Relaxed structures: Hg3In3As2PSe3

Biaxial strain was applied to Hg3In3As2PSe3 in the (010) plane. Positive strain is tensile. Indices refer to the conventional cell of the ordered crystal (Cm). On the hexagonal axes of the simpler crystal in which P and As aren't told apart, (010) is of the type {11-20}. The atoms and the rest of the lattice relaxed, so that the only stress is the imposed one.

Hg3In3As2PSe3 (Cm), relaxed in optPBE-vdW (VASP):
{"group": "Cm", "cell": {"a": 7.585, "b": 13.14, "c": 7.656, "beta": 109.27}, "sites": [["As", "4b", 0.2125, 0.3329, 0.6364], ["Hg", "2a", 0.3265, 0, 0.9846], ["Hg", "4b", 0.3337, 0.3338, 0.0001], ["In", "2a", 0.3474, 0.5, 0.5225], ["In", "4b", 0.3379, 0.1626, 0.5226], ["P", "2a", 0.211, 0, 0.634], ["Se", "2a", 0.2145, 0.5, 0.1526], ["Se", "4b", 0.219, 0.1648, 0.1528]]}

Hg3In3As2PSe3 (Cm), relaxed in r2SCAN+D3(BJ)-ATM (our DFT code):
{"group": "Cm", "cell": {"a": 7.422, "b": 12.857, "c": 7.489, "beta": 109.28}, "sites": [["As", "4b", 0.454, 0.333, 0.3635], ["Hg", "2a", 0.3397, 0, 0.015], ["Hg", "4b", 0.3334, 0.3336, 0.0004], ["In", "2a", 0.3194, 0.5, 0.4769], ["In", "4b", 0.3283, 0.1629, 0.4769], ["P", "2a", 0.4552, 0, 0.3652], ["Se", "2a", 0.4521, 0.5, 0.848], ["Se", "4b", 0.4481, 0.1649, 0.8479]]}

Hg3In3As2PSe3 (Cm), relaxed in HISS+SOC (our DFT code):
{"group": "Cm", "cell": {"a": 7.372, "b": 12.77, "c": 7.45, "beta": 109.27}, "sites": [["As", "4b", 0.2125, 0.333, 0.6372], ["Hg", "2a", 0.3281, 0, 0.9864], ["Hg", "4b", 0.3341, 0.3335, 0.001], ["In", "2a", 0.3467, 0.5, 0.5228], ["In", "4b", 0.3379, 0.1629, 0.5225], ["P", "2a", 0.2113, 0, 0.6352], ["Se", "2a", 0.2146, 0.5, 0.1505], ["Se", "4b", 0.218, 0.1649, 0.1505]]}

Hg3In3As2PSe3 (Cm), relaxed in AM05 (SIESTA):
{"group": "Cm", "cell": {"a": 7.486, "b": 12.962, "c": 7.511, "beta": 109.42}, "sites": [["As", "4b", 0.4538, 0.3329, 0.3627], ["Hg", "2a", 0.338, 0, 0.0124], ["Hg", "4b", 0.3319, 0.3334, 0.9955], ["In", "2a", 0.3198, 0.5, 0.4769], ["In", "4b", 0.3283, 0.1629, 0.4771], ["P", "2a", 0.4555, 0, 0.3655], ["Se", "2a", 0.4537, 0.5, 0.8524], ["Se", "4b", 0.4495, 0.1646, 0.8524]]}

Hg3In3As2PSe3 (Cm), +1.5% biaxial strain in the (010) plane, relaxed in r2SCAN (our DFT code):
{"group": "Cm", "cell": {"a": 7.567, "b": 12.748, "c": 7.629, "beta": 109.29}, "sites": [["As", "4b", 0.2123, 0.3332, 0.6381], ["Hg", "2a", 0.3261, 0, 0.9831], ["Hg", "4b", 0.334, 0.3339, 0.9981], ["In", "2a", 0.3491, 0.5, 0.5215], ["In", "4b", 0.3401, 0.1631, 0.5217], ["P", "2a", 0.2112, 0, 0.636], ["Se", "2a", 0.2129, 0.5, 0.1536], ["Se", "4b", 0.2168, 0.165, 0.1537]]}

Hg3In3As2PSe3 (Cm), +1.5% biaxial strain in the (010) plane, relaxed in PBEsol (our DFT code):
{"group": "Cm", "cell": {"a": 7.524, "b": 12.676, "c": 7.579, "beta": 109.31}, "sites": [["As", "4b", 0.2125, 0.3331, 0.6392], ["Hg", "2a", 0.3278, 0, 0.9852], ["Hg", "4b", 0.3348, 0.3337, 0.0007], ["In", "2a", 0.3491, 0.5, 0.5211], ["In", "4b", 0.3397, 0.1629, 0.5211], ["P", "2a", 0.2114, 0, 0.637], ["Se", "2a", 0.2119, 0.5, 0.1507], ["Se", "4b", 0.2158, 0.1649, 0.1507]]}

Hg3In3As2PSe3 (Cm), +1.5% biaxial strain in the (010) plane, relaxed in r2SCAN+D3(BJ)-ATM (our DFT code):
{"group": "Cm", "cell": {"a": 7.533, "b": 12.689, "c": 7.602, "beta": 109.28}, "sites": [["As", "4b", 0.4544, 0.3331, 0.3618], ["Hg", "2a", 0.3404, 0, 0.0171], ["Hg", "4b", 0.3325, 0.3339, 0.0017], ["In", "2a", 0.3176, 0.5, 0.4785], ["In", "4b", 0.3265, 0.1631, 0.4783], ["P", "2a", 0.4556, 0, 0.3641], ["Se", "2a", 0.4541, 0.5, 0.8465], ["Se", "4b", 0.4498, 0.1649, 0.8464]]}

Hg3In3As2PSe3 (Cm), +1.5% biaxial strain in the (010) plane, relaxed in HSE06 (our DFT code):
{"group": "Cm", "cell": {"a": 7.556, "b": 12.79, "c": 7.618, "beta": 109.3}, "sites": [["As", "4b", 0.4547, 0.3331, 0.3633], ["Hg", "2a", 0.3405, 0, 0.0146], ["Hg", "4b", 0.3325, 0.3344, 0.0025], ["In", "2a", 0.3182, 0.5, 0.4776], ["In", "4b", 0.3284, 0.1628, 0.4777], ["P", "2a", 0.4549, 0, 0.3636], ["Se", "2a", 0.4518, 0.5, 0.8466], ["Se", "4b", 0.4488, 0.1654, 0.8466]]}

Hg3In3As2PSe3 (Cm), +1.5% biaxial strain in the (010) plane, relaxed in HISS+SOC (our DFT code):
{"group": "Cm", "cell": {"a": 7.483, "b": 12.66, "c": 7.563, "beta": 109.27}, "sites": [["As", "4b", 0.4553, 0.3331, 0.3624], ["Hg", "2a", 0.3385, 0, 0.0151], ["Hg", "4b", 0.3311, 0.3341, 0.0022], ["In", "2a", 0.3191, 0.5, 0.4775], ["In", "4b", 0.3287, 0.1629, 0.4776], ["P", "2a", 0.4558, 0, 0.3633], ["Se", "2a", 0.4522, 0.5, 0.8475], ["Se", "4b", 0.4492, 0.1653, 0.8475]]}

Hg3In3As2PSe3 (Cm), +1.5% biaxial strain in the (010) plane, relaxed in AM05 (SIESTA):
{"group": "Cm", "cell": {"a": 7.599, "b": 12.795, "c": 7.623, "beta": 109.42}, "sites": [["As", "4b", 0.4543, 0.3331, 0.361], ["Hg", "2a", 0.3378, 0, 0.0142], ["Hg", "4b", 0.3308, 0.3335, 0.9966], ["In", "2a", 0.3182, 0.5, 0.4783], ["In", "4b", 0.3267, 0.163, 0.4784], ["P", "2a", 0.4559, 0, 0.3644], ["Se", "2a", 0.4558, 0.5, 0.8513], ["Se", "4b", 0.4515, 0.1646, 0.8512]]}

Hg3In3As2PSe3 (Cm), +3% biaxial strain in the (010) plane, relaxed in r2SCAN (our DFT code):
{"group": "Cm", "cell": {"a": 7.678, "b": 12.61, "c": 7.742, "beta": 109.29}, "sites": [["As", "4b", 0.2124, 0.3333, 0.6394], ["Hg", "2a", 0.324, 0, 0.9812], ["Hg", "4b", 0.3342, 0.3343, 0.9968], ["In", "2a", 0.3507, 0.5, 0.5201], ["In", "4b", 0.3416, 0.1632, 0.5207], ["P", "2a", 0.2113, 0, 0.6368], ["Se", "2a", 0.2118, 0.5, 0.155], ["Se", "4b", 0.2158, 0.1651, 0.1552]]}

Hg3In3As2PSe3 (Cm), +3% biaxial strain in the (010) plane, relaxed in PBEsol (our DFT code):
{"group": "Cm", "cell": {"a": 7.635, "b": 12.534, "c": 7.691, "beta": 109.31}, "sites": [["As", "4b", 0.4544, 0.3333, 0.3594], ["Hg", "2a", 0.3399, 0, 0.0169], ["Hg", "4b", 0.3311, 0.334, 0.0005], ["In", "2a", 0.3161, 0.5, 0.4801], ["In", "4b", 0.3256, 0.1631, 0.4799], ["P", "2a", 0.4555, 0, 0.3622], ["Se", "2a", 0.4562, 0.5, 0.848], ["Se", "4b", 0.4521, 0.1649, 0.848]]}

Hg3In3As2PSe3 (Cm), +3% biaxial strain in the (010) plane, relaxed in r2SCAN+D3(BJ)-ATM (our DFT code):
{"group": "Cm", "cell": {"a": 7.645, "b": 12.547, "c": 7.714, "beta": 109.28}, "sites": [["As", "4b", 0.212, 0.3333, 0.6395], ["Hg", "2a", 0.3251, 0, 0.9812], ["Hg", "4b", 0.3347, 0.3342, 0.9969], ["In", "2a", 0.3505, 0.5, 0.5201], ["In", "4b", 0.3415, 0.1632, 0.5207], ["P", "2a", 0.2109, 0, 0.6368], ["Se", "2a", 0.2114, 0.5, 0.155], ["Se", "4b", 0.2157, 0.165, 0.1551]]}

Hg3In3As2PSe3 (Cm), +3% biaxial strain in the (010) plane, relaxed in HSE06 (our DFT code):
{"group": "Cm", "cell": {"a": 7.668, "b": 12.64, "c": 7.731, "beta": 109.3}, "sites": [["As", "4b", 0.4545, 0.3333, 0.3607], ["Hg", "2a", 0.341, 0, 0.0164], ["Hg", "4b", 0.3322, 0.334, 0.0016], ["In", "2a", 0.3163, 0.5, 0.4802], ["In", "4b", 0.3257, 0.1631, 0.4797], ["P", "2a", 0.4555, 0, 0.3632], ["Se", "2a", 0.4542, 0.5, 0.8463], ["Se", "4b", 0.4511, 0.165, 0.8462]]}

Hg3In3As2PSe3 (Cm), +3% biaxial strain in the (010) plane, relaxed in HISS+SOC (our DFT code):
{"group": "Cm", "cell": {"a": 7.594, "b": 12.545, "c": 7.674, "beta": 109.27}, "sites": [["As", "4b", 0.4535, 0.3333, 0.361], ["Hg", "2a", 0.3445, 0, 0.0177], ["Hg", "4b", 0.3333, 0.3347, 0.0032], ["In", "2a", 0.3164, 0.5, 0.4788], ["In", "4b", 0.3259, 0.1631, 0.4782], ["P", "2a", 0.4543, 0, 0.3629], ["Se", "2a", 0.4532, 0.5, 0.8462], ["Se", "4b", 0.45, 0.1654, 0.846]]}

Hg3In3As2PSe3 (Cm), +3% biaxial strain in the (010) plane, relaxed in AM05 (SIESTA):
{"group": "Cm", "cell": {"a": 7.711, "b": 12.649, "c": 7.736, "beta": 109.42}, "sites": [["As", "4b", 0.4548, 0.3332, 0.3595], ["Hg", "2a", 0.338, 0, 0.0158], ["Hg", "4b", 0.3294, 0.3338, 0.9976], ["In", "2a", 0.3173, 0.5, 0.4796], ["In", "4b", 0.3258, 0.1632, 0.4794], ["P", "2a", 0.4564, 0, 0.3634], ["Se", "2a", 0.4573, 0.5, 0.8504], ["Se", "4b", 0.4527, 0.1647, 0.8502]]}

Hg3In3As2PSe3 (Cm), +4.5% biaxial strain in the (010) plane, relaxed in r2SCAN (our DFT code):
{"group": "Cm", "cell": {"a": 7.79, "b": 12.49, "c": 7.854, "beta": 109.29}, "sites": [["As", "4b", 0.4535, 0.3336, 0.3595], ["Hg", "2a", 0.3475, 0, 0.0212], ["Hg", "4b", 0.3333, 0.3348, 0.0043], ["In", "2a", 0.3141, 0.5, 0.4813], ["In", "4b", 0.3231, 0.1634, 0.4799], ["P", "2a", 0.4549, 0, 0.3627], ["Se", "2a", 0.4551, 0.5, 0.8434], ["Se", "4b", 0.4513, 0.1652, 0.8433]]}

Hg3In3As2PSe3 (Cm), +4.5% biaxial strain in the (010) plane, relaxed in PBEsol (our DFT code):
{"group": "Cm", "cell": {"a": 7.747, "b": 12.408, "c": 7.803, "beta": 109.31}, "sites": [["As", "4b", 0.2124, 0.3335, 0.6418], ["Hg", "2a", 0.3244, 0, 0.9812], ["Hg", "4b", 0.3355, 0.3343, 0.9984], ["In", "2a", 0.352, 0.5, 0.5187], ["In", "4b", 0.3424, 0.1633, 0.5194], ["P", "2a", 0.2113, 0, 0.6385], ["Se", "2a", 0.2099, 0.5, 0.1533], ["Se", "4b", 0.2138, 0.165, 0.1533]]}

Hg3In3As2PSe3 (Cm), +4.5% biaxial strain in the (010) plane, relaxed in optPBE-vdW (VASP):
{"group": "Cm", "cell": {"a": 7.927, "b": 12.719, "c": 8.001, "beta": 109.27}, "sites": [["As", "4b", 0.4537, 0.3337, 0.3598], ["Hg", "2a", 0.3471, 0, 0.0216], ["Hg", "4b", 0.3325, 0.3349, 0.0033], ["In", "2a", 0.3141, 0.5, 0.4818], ["In", "4b", 0.3239, 0.1633, 0.4802], ["P", "2a", 0.4553, 0, 0.3641], ["Se", "2a", 0.4556, 0.5, 0.8429], ["Se", "4b", 0.451, 0.1651, 0.8428]]}

Hg3In3As2PSe3 (Cm), +4.5% biaxial strain in the (010) plane, relaxed in r2SCAN+D3(BJ)-ATM (our DFT code):
{"group": "Cm", "cell": {"a": 7.756, "b": 12.423, "c": 7.826, "beta": 109.28}, "sites": [["As", "4b", 0.2125, 0.3335, 0.6406], ["Hg", "2a", 0.3213, 0, 0.979], ["Hg", "4b", 0.3342, 0.3347, 0.9957], ["In", "2a", 0.3523, 0.5, 0.5187], ["In", "4b", 0.3433, 0.1634, 0.5199], ["P", "2a", 0.2113, 0, 0.6374], ["Se", "2a", 0.2109, 0.5, 0.1565], ["Se", "4b", 0.215, 0.1652, 0.1566]]}

Hg3In3As2PSe3 (Cm), +4.5% biaxial strain in the (010) plane, relaxed in HSE06 (our DFT code):
{"group": "Cm", "cell": {"a": 7.78, "b": 12.523, "c": 7.844, "beta": 109.3}, "sites": [["As", "4b", 0.454, 0.3335, 0.3596], ["Hg", "2a", 0.3451, 0, 0.0186], ["Hg", "4b", 0.3329, 0.3344, 0.0027], ["In", "2a", 0.3146, 0.5, 0.4814], ["In", "4b", 0.3241, 0.1633, 0.4804], ["P", "2a", 0.4552, 0, 0.3627], ["Se", "2a", 0.4543, 0.5, 0.8447], ["Se", "4b", 0.4515, 0.1652, 0.8449]]}

Hg3In3As2PSe3 (Cm), +4.5% biaxial strain in the (010) plane, relaxed in HISS+SOC (our DFT code):
{"group": "Cm", "cell": {"a": 7.704, "b": 12.438, "c": 7.786, "beta": 109.27}, "sites": [["As", "4b", 0.2149, 0.3335, 0.6401], ["Hg", "2a", 0.3137, 0, 0.9792], ["Hg", "4b", 0.3301, 0.3352, 0.9957], ["In", "2a", 0.3533, 0.5, 0.52], ["In", "4b", 0.3436, 0.1633, 0.5213], ["P", "2a", 0.2139, 0, 0.6374], ["Se", "2a", 0.2145, 0.5, 0.1558], ["Se", "4b", 0.2165, 0.1654, 0.1553]]}

Hg3In3As2PSe3 (Cm), +4.5% biaxial strain in the (010) plane, relaxed in AM05 (SIESTA):
{"group": "Cm", "cell": {"a": 7.823, "b": 12.522, "c": 7.848, "beta": 109.42}, "sites": [["As", "4b", 0.4549, 0.3334, 0.3582], ["Hg", "2a", 0.3386, 0, 0.0171], ["Hg", "4b", 0.3287, 0.334, 0.9985], ["In", "2a", 0.3163, 0.5, 0.4807], ["In", "4b", 0.3248, 0.1633, 0.4802], ["P", "2a", 0.4564, 0, 0.3624], ["Se", "2a", 0.4583, 0.5, 0.8495], ["Se", "4b", 0.4538, 0.1647, 0.8494]]}

Hg3In3As2PSe3 (Cm), +4.5% biaxial strain in the (010) plane, other dimensions held, relaxed in r2SCAN (our DFT code):
{"group": "Cm", "cell": {"a": 7.79, "b": 12.912, "c": 7.854, "beta": 109.29}, "sites": [["As", "4b", 0.4529, 0.3333, 0.3609], ["Hg", "2a", 0.3475, 0, 0.0191], ["Hg", "4b", 0.3348, 0.3347, 0.0036], ["In", "2a", 0.3159, 0.5, 0.48], ["In", "4b", 0.3251, 0.1632, 0.479], ["P", "2a", 0.454, 0, 0.3633], ["Se", "2a", 0.4523, 0.5, 0.8443], ["Se", "4b", 0.4495, 0.1652, 0.8444]]}

Hg3In3As2PSe3 (Cm), +4.5% biaxial strain in the (010) plane, other dimensions held, relaxed in PBEsol (our DFT code):
{"group": "Cm", "cell": {"a": 7.747, "b": 12.841, "c": 7.803, "beta": 109.31}, "sites": [["As", "4b", 0.2134, 0.3333, 0.6404], ["Hg", "2a", 0.3235, 0, 0.9833], ["Hg", "4b", 0.3338, 0.3342, 0.9994], ["In", "2a", 0.3502, 0.5, 0.52], ["In", "4b", 0.3407, 0.163, 0.5205], ["P", "2a", 0.2123, 0, 0.6378], ["Se", "2a", 0.2127, 0.5, 0.152], ["Se", "4b", 0.2157, 0.1651, 0.1519]]}

Hg3In3As2PSe3 (Cm), +4.5% biaxial strain in the (010) plane, other dimensions held, relaxed in r2SCAN+D3(BJ)-ATM (our DFT code):
{"group": "Cm", "cell": {"a": 7.756, "b": 12.856, "c": 7.826, "beta": 109.28}, "sites": [["As", "4b", 0.2135, 0.3333, 0.6392], ["Hg", "2a", 0.3199, 0, 0.981], ["Hg", "4b", 0.3324, 0.3347, 0.9966], ["In", "2a", 0.3507, 0.5, 0.52], ["In", "4b", 0.3415, 0.1632, 0.521], ["P", "2a", 0.2124, 0, 0.6368], ["Se", "2a", 0.2139, 0.5, 0.1554], ["Se", "4b", 0.217, 0.1652, 0.1554]]}

Hg3In3As2PSe3 (Cm), +4.5% biaxial strain in the (010) plane, other dimensions held, relaxed in HSE06 (our DFT code):
{"group": "Cm", "cell": {"a": 7.78, "b": 12.893, "c": 7.844, "beta": 109.3}, "sites": [["As", "4b", 0.4533, 0.3334, 0.3608], ["Hg", "2a", 0.3458, 0, 0.017], ["Hg", "4b", 0.3341, 0.3345, 0.0019], ["In", "2a", 0.3161, 0.5, 0.4805], ["In", "4b", 0.3256, 0.1631, 0.4796], ["P", "2a", 0.4544, 0, 0.3632], ["Se", "2a", 0.452, 0.5, 0.8457], ["Se", "4b", 0.4499, 0.1652, 0.8458]]}

Hg3In3As2PSe3 (Cm), +4.5% biaxial strain in the (010) plane, other dimensions held, relaxed in HISS+SOC (our DFT code):
{"group": "Cm", "cell": {"a": 7.704, "b": 12.768, "c": 7.786, "beta": 109.27}, "sites": [["As", "4b", 0.2154, 0.3334, 0.6389], ["Hg", "2a", 0.3123, 0, 0.9808], ["Hg", "4b", 0.3292, 0.3354, 0.9962], ["In", "2a", 0.3519, 0.5, 0.5208], ["In", "4b", 0.3419, 0.1631, 0.5221], ["P", "2a", 0.2145, 0, 0.6371], ["Se", "2a", 0.2172, 0.5, 0.1551], ["Se", "4b", 0.2185, 0.1655, 0.1546]]}

Hg3In3As2PSe3 (Cm), +4.5% biaxial strain in the (010) plane, other dimensions held, relaxed in AM05 (SIESTA):
{"group": "Cm", "cell": {"a": 7.823, "b": 12.962, "c": 7.848, "beta": 109.42}, "sites": [["As", "4b", 0.4539, 0.3332, 0.3593], ["Hg", "2a", 0.3394, 0, 0.0152], ["Hg", "4b", 0.3305, 0.3338, 0.9971], ["In", "2a", 0.318, 0.5, 0.4795], ["In", "4b", 0.3265, 0.1632, 0.4793], ["P", "2a", 0.4554, 0, 0.3631], ["Se", "2a", 0.4554, 0.5, 0.8512], ["Se", "4b", 0.4521, 0.1648, 0.8511]]}
